Relaxed crystal structures

Ag3SCl (R3), relaxed in r2SCAN:
{"group": "R3", "cell": {"a": 6.626, "c": 8.527}, "sites": [["Ag", "9b", 0.0501, 0.433, 0], ["S", "3a", 0, 0, 0.5466], ["Cl", "3a", 0, 0, 0.0149]]}

KAgS (Cmcm), relaxed in r2SCAN:
{"group": "Cmcm", "cell": {"a": 6.382, "b": 8.089, "c": 6.207}, "sites": [["K", "4c", 0, 0.3689, 0.25], ["Ag", "4a", 0, 0, 0], ["S", "4c", 0, 0.7782, 0.25]]}

RbAgS (Cmcm), relaxed in r2SCAN:
{"group": "Cmcm", "cell": {"a": 6.699, "b": 8.383, "c": 6.331}, "sites": [["Rb", "4c", 0, 0.3724, 0.25], ["Ag", "4a", 0, 0, 0], ["S", "4c", 0, 0.7901, 0.25]]}

RbAgS (I4/mmm), relaxed in r2SCAN:
{"group": "I4/mmm", "cell": {"a": 11.495, "c": 6.649}, "sites": [["Ag", "8h", 0.139, 0.139, 0], ["S", "8i", 0.2886, 0, 0], ["Rb", "8j", 0.1938, 0.5, 0]]}

KAgS (P63/mmc), relaxed in r2SCAN:
{"group": "P6_3/mmc", "cell": {"a": 4.362, "c": 9.028}, "sites": [["K", "2a", 0, 0, 0], ["Ag", "2d", "1/3", "2/3", 0.75], ["S", "2c", "1/3", "2/3", 0.25]]}
